Relaxed structures: Cmcm TiSi2(010) on Fm-3m TiN(100)

9 cells of TiSi2(010) on 13 of TiN(100), with [001] along [015]; the film is strained by +2.1% and +0.9% in the plane and −0.6% along its normal. The learned potential PET-MAD placed the film on the substrate, for up to three pairs of terminations. DFT then relaxed up to 6 Å on each side of the interface, with the rest of the substrate held and the rest of the film rigid, and the same atoms of each slab alone.

The interface (78 N, 72 Si and 114 Ti atoms), relaxed in r2SCAN+rVV10:
264
Lattice="-8.9787 -5.9858 0 5.9858 -8.9787 0 0 0 38.4" pbc="T T F"
N -2.991 -11.972 6.953
N 0.001 -11.972 6.953
N -5.984 -8.979 6.953
N -2.992 -8.979 6.953
N 0.001 -8.979 6.953
N 2.994 -8.979 6.953
N -5.984 -5.986 6.953
N -2.991 -5.986 6.953
N 0.001 -5.986 6.953
N 2.994 -5.986 6.953
N -2.991 -2.993 6.953
N 0.001 -2.993 6.953
N 0.001 0 6.953
Ti -1.496 -13.471 7.136
Ti -4.489 -10.478 7.136
Ti -1.496 -10.478 7.136
Ti 1.497 -10.478 7.136
Ti -7.482 -7.485 7.136
Ti -4.489 -7.485 7.136
Ti -1.496 -7.485 7.136
Ti 1.496 -7.485 7.136
Ti 4.489 -7.485 7.136
Ti -4.489 -4.492 7.136
Ti -1.496 -4.492 7.136
Ti 1.496 -4.492 7.136
Ti -1.496 -1.499 7.136
N -1.497 -13.47 9.116
Ti -2.995 -11.974 9.136
Ti -0.002 -11.974 9.136
N -4.49 -10.477 9.116
N -1.497 -10.477 9.116
N 1.496 -10.477 9.116
Ti -5.988 -8.981 9.136
Ti -2.995 -8.981 9.136
Ti -0.002 -8.981 9.136
Ti 2.991 -8.981 9.136
N -7.482 -7.484 9.116
N -4.49 -7.484 9.116
N -1.497 -7.484 9.116
N 1.496 -7.484 9.116
N 4.489 -7.484 9.116
Ti -5.988 -5.988 9.136
Ti -2.995 -5.988 9.136
Ti -0.002 -5.988 9.136
Ti 2.991 -5.988 9.136
N -4.49 -4.491 9.116
N -1.497 -4.491 9.116
N 1.496 -4.491 9.116
Ti -2.995 -2.995 9.136
Ti -0.002 -2.995 9.136
N -1.497 -1.498 9.116
Ti -0.002 -0.002 9.136
Ti -1.499 -13.468 11.216
N -2.993 -11.973 11.246
N 0 -11.973 11.246
Ti -4.492 -10.475 11.216
Ti -1.499 -10.475 11.216
Ti 1.494 -10.475 11.216
N -5.986 -8.98 11.246
N -2.993 -8.98 11.246
N 0 -8.98 11.246
N 2.992 -8.98 11.246
Ti -7.485 -7.482 11.216
Ti -4.492 -7.482 11.216
Ti -1.499 -7.482 11.216
Ti 1.494 -7.482 11.216
Ti 4.487 -7.482 11.216
N -5.986 -5.987 11.246
N -2.993 -5.987 11.246
N 0 -5.987 11.246
N 2.992 -5.987 11.246
Ti -4.492 -4.49 11.216
Ti -1.499 -4.49 11.216
Ti 1.494 -4.49 11.216
N -2.993 -2.994 11.246
N 0 -2.994 11.246
Ti -1.499 -1.497 11.216
N -0.001 -0.001 11.246
N -1.496 -13.471 13.329
Ti -2.991 -11.978 13.346
N -4.491 -10.475 13.313
N -1.498 -10.475 13.325
N 1.495 -10.478 13.336
Ti -5.991 -8.973 13.346
Ti -2.988 -8.975 13.346
Ti 0.005 -8.974 13.34
N -7.486 -7.479 13.329
N -4.491 -7.482 13.326
N -1.494 -7.48 13.33
N 1.491 -7.484 13.33
N 4.488 -7.482 13.326
Ti -5.993 -5.981 13.341
Ti -0.007 -5.991 13.337
Ti 2.985 -5.99 13.346
N -4.488 -4.49 13.336
N -1.497 -4.487 13.337
N 1.494 -4.49 13.326
Ti -2.994 -2.993 13.311
N -1.502 -1.496 13.336
Ti 0.003 -0.005 13.342
Ti 0.009 -11.973 13.362
Ti 2.991 -8.989 13.361
Ti -2.994 -5.976 13.361
Ti -0.012 -2.993 13.363
Ti -4.492 -10.475 15.418
N -2.994 -2.993 15.441
Ti -1.493 -13.472 15.458
N -2.991 -11.973 15.457
N 0.004 -11.969 15.492
Ti -1.477 -10.459 15.45
Ti 1.524 -10.499 15.483
N -5.991 -8.977 15.457
N -2.992 -8.975 15.46
N 0.006 -8.982 15.502
N 2.992 -8.984 15.491
Ti -7.489 -7.479 15.458
Ti -4.506 -7.461 15.45
Ti -1.492 -7.477 15.46
Ti 1.489 -7.485 15.461
Ti 4.503 -7.503 15.45
N -5.982 -5.979 15.501
N -2.995 -5.981 15.491
N -0.009 -5.982 15.502
N 2.989 -5.989 15.46
Ti -4.465 -4.46 15.483
Ti -1.527 -4.466 15.485
Ti 1.473 -4.507 15.451
N -0.007 -2.995 15.493
Ti -1.523 -1.526 15.483
N -0.007 -0.007 15.502
N -1.514 -13.454 17.496
Ti -2.999 -11.956 17.545
N -4.49 -10.475 17.475
N -1.517 -10.482 17.478
N 1.504 -10.485 17.542
Ti -5.981 -8.993 17.546
Ti -3.009 -8.983 17.545
N -7.467 -7.496 17.497
N -4.486 -7.5 17.483
N -1.509 -7.501 17.496
N 1.506 -7.464 17.497
N 4.484 -7.463 17.482
Ti 3.006 -5.981 17.546
N -4.48 -4.483 17.538
N -1.507 -4.479 17.543
N 1.514 -4.482 17.479
N -1.508 -1.502 17.538
Ti 0.011 -11.969 17.565
Ti 2.996 -8.987 17.569
Ti -2.999 -5.977 17.57
Ti -0.012 -2.996 17.565
Ti -2.965 -14.931 17.652
Ti -0.033 -8.951 17.666
Ti -6.017 -6.019 17.652
Ti 0.029 -6.014 17.682
Ti -2.993 -2.991 18.232
Si -3.472 -11.995 20.234
Si -2.959 -9.453 20.243
Si -5.502 -8.94 20.234
Si 0.003 -7.473 20.236
Si -7.478 -5.979 20.229
Si 2.964 -5.496 20.243
Si -0.94 -12.38 20.308
Si -0.473 -9.949 20.278
Si 5.002 -8.504 20.299
Si 2.581 -8.042 20.284
Si -2.575 -6.905 20.283
Si -4.996 -6.445 20.301
Si 0.477 -4.997 20.279
Si -4.523 -3.907 20.347
Si 0.945 -2.568 20.311
Si -1.458 -2.064 20.348
Si 2.072 -10.444 20.364
Si -2.065 -4.504 20.368
Ti -4.487 -10.467 22.217
Ti -2.466 -13.457 22.273
Ti -1.495 -8.443 22.277
Ti -6.507 -7.477 22.274
Ti 1.501 -6.504 22.279
Ti 0.505 -11.433 22.362
Ti 3.523 -9.47 22.366
Ti -3.518 -5.478 22.366
Ti -0.5 -3.514 22.364
Si -1.992 -10.948 22.848
Si -3.999 -7.975 22.846
Si 4.005 -6.973 22.846
Si 1.997 -4 22.848
Si -2.99 -2.985 22.815
Si 1.007 -8.964 22.873
Si -1.001 -5.983 22.873
Si -5.987 -4.971 22.869
Si 0.007 -0.997 22.869
Si -3.486 -11.959 24.447
Si -5.487 -8.974 24.447
Si -0.498 -9.962 24.469
Si 2.501 -7.966 24.466
Si -2.495 -6.981 24.466
Si -7.479 -5.977 24.462
Si 0.504 -4.985 24.469
Si -4.478 -3.972 24.461
Si -1.502 -1.996 24.461
Ti -0.995 -12.462 25.022
Ti 1.998 -10.467 25.022
Ti -2.99 -9.469 25.022
Ti 4.991 -8.471 25.022
Ti 0.003 -7.474 25.022
Ti -4.985 -6.476 25.022
Ti 2.996 -5.478 25.022
Ti -1.992 -4.481 25.022
Ti 1 -2.486 25.022
Si -2.492 -13.458 26.996
Si 0.501 -11.462 26.996
Si -1.995 -10.965 27.003
Si -4.488 -10.465 26.996
Si 3.494 -9.467 26.996
Si 0.998 -8.97 27.003
Si -1.495 -8.47 26.996
Si -3.99 -7.972 27.003
Si -6.483 -7.472 26.996
Si 3.991 -6.974 27.003
Si 1.498 -6.474 26.996
Si -0.997 -5.977 27.003
Si -3.49 -5.477 26.996
Si -5.986 -4.979 27.003
Si 1.995 -3.981 27.003
Si -0.497 -3.481 26.996
Si -2.993 -2.984 27.003
Si 0 -0.989 27.003
Ti -3.491 -11.964 28.955
Ti -0.498 -9.969 28.955
Ti -5.486 -8.971 28.955
Ti 2.495 -7.973 28.955
Ti -2.493 -6.976 28.955
Ti -7.482 -5.978 28.955
Ti 0.499 -4.98 28.955
Ti -4.489 -3.983 28.955
Ti -1.496 -1.988 28.955
Si -0.996 -12.461 29.587
Si 1.997 -10.465 29.587
Si -2.991 -9.468 29.587
Si 4.99 -8.47 29.587
Si 0.002 -7.473 29.587
Si -4.986 -6.475 29.587
Si 2.995 -5.477 29.587
Si -1.993 -4.48 29.587
Si 0.999 -2.484 29.587
Si -2.49 -13.459 31.305
Si 0.503 -11.464 31.305
Si -4.485 -10.466 31.305
Si 3.496 -9.468 31.305
Si -1.492 -8.471 31.305
Si -6.48 -7.473 31.305
Si 1.501 -6.476 31.305
Si -3.487 -5.478 31.305
Si -0.494 -3.483 31.305
Ti -1.992 -10.965 31.472
Ti 1.001 -8.97 31.472
Ti -3.987 -7.972 31.472
Ti 3.994 -6.974 31.472
Ti -0.994 -5.977 31.472
Ti -5.982 -4.979 31.472
Ti 1.999 -3.981 31.472
Ti -2.989 -2.984 31.472
Ti 0.004 -0.988 31.472

The strained slab of Cmcm TiSi2(010) alone (72 Si and 36 Ti atoms), relaxed in r2SCAN+rVV10:
108
Lattice="-8.9787 -5.9858 0 5.9858 -8.9787 0 0 0 25.6" pbc="T T F"
Si -3.489 -11.956 7.134
Si -0.498 -9.962 7.133
Si -5.483 -8.965 7.133
Si 2.497 -7.965 7.133
Si -2.491 -6.97 7.133
Si -7.479 -5.971 7.134
Si 0.503 -4.974 7.133
Si -4.487 -3.978 7.135
Si -1.493 -1.981 7.134
Si -0.996 -12.455 7.152
Si 1.997 -10.46 7.152
Si -2.991 -9.463 7.152
Si 4.991 -8.464 7.152
Si 0.002 -7.468 7.152
Si -4.984 -6.473 7.152
Si 2.996 -5.471 7.152
Si -1.991 -4.478 7.152
Si 1.002 -2.481 7.152
Ti -2.491 -13.454 9.233
Ti 0.501 -11.459 9.232
Ti -4.487 -10.461 9.233
Ti 3.494 -9.463 9.232
Ti -1.494 -8.466 9.233
Ti -6.482 -7.468 9.232
Ti 1.499 -6.47 9.233
Ti -3.489 -5.473 9.233
Ti -0.496 -3.478 9.233
Si -1.993 -10.96 9.679
Si 1 -8.964 9.679
Si -3.988 -7.967 9.679
Si 3.993 -6.969 9.68
Si -0.995 -5.972 9.679
Si -5.983 -4.974 9.68
Si 1.998 -3.976 9.68
Si -2.99 -2.979 9.68
Si 0.003 -0.983 9.679
Si -3.489 -11.957 11.32
Si -0.496 -9.962 11.32
Si -5.484 -8.965 11.32
Si 2.497 -7.967 11.32
Si -2.491 -6.969 11.32
Si -7.48 -5.972 11.32
Si 0.501 -4.974 11.32
Si -4.487 -3.976 11.32
Si -1.494 -1.981 11.32
Ti -0.995 -12.456 11.925
Ti 1.998 -10.461 11.925
Ti -2.99 -9.463 11.925
Ti 4.991 -8.466 11.925
Ti 0.003 -7.468 11.925
Ti -4.986 -6.471 11.925
Ti 2.996 -5.473 11.925
Ti -1.993 -4.475 11.925
Ti 1 -2.48 11.925
Si -2.493 -13.452 13.899
Si 0.5 -11.457 13.899
Si -1.995 -10.959 13.907
Si -4.488 -10.459 13.899
Si 3.493 -9.462 13.899
Si 0.998 -8.964 13.907
Si -1.495 -8.464 13.899
Si -3.991 -7.966 13.907
Si -6.483 -7.466 13.899
Si 3.99 -6.969 13.907
Si 1.498 -6.469 13.899
Si -0.998 -5.971 13.907
Si -3.49 -5.471 13.899
Si -5.986 -4.973 13.907
Si 1.995 -3.976 13.907
Si -0.497 -3.476 13.899
Si -2.993 -2.978 13.907
Si 0 -0.983 13.907
Ti -3.491 -11.958 15.858
Ti -0.498 -9.963 15.858
Ti -5.487 -8.966 15.858
Ti 2.495 -7.968 15.858
Ti -2.494 -6.97 15.858
Ti -7.482 -5.973 15.858
Ti 0.499 -4.975 15.858
Ti -4.489 -3.977 15.858
Ti -1.496 -1.982 15.858
Si -0.996 -12.455 16.489
Si 1.997 -10.46 16.489
Si -2.991 -9.462 16.489
Si 4.99 -8.465 16.489
Si 0.002 -7.467 16.489
Si -4.987 -6.469 16.489
Si 2.994 -5.472 16.489
Si -1.994 -4.474 16.489
Si 0.999 -2.479 16.489
Si -2.49 -13.453 18.208
Si 0.503 -11.458 18.208
Si -4.485 -10.46 18.208
Si 3.496 -9.463 18.208
Si -1.492 -8.465 18.208
Si -6.481 -7.468 18.208
Si 1.501 -6.47 18.208
Si -3.488 -5.472 18.208
Si -0.495 -3.477 18.208
Ti -1.992 -10.959 18.375
Ti 1.001 -8.964 18.375
Ti -3.987 -7.966 18.375
Ti 3.994 -6.969 18.375
Ti -0.994 -5.971 18.375
Ti -5.982 -4.973 18.375
Ti 1.999 -3.976 18.375
Ti -2.989 -2.978 18.375
Ti 0.003 -0.983 18.375
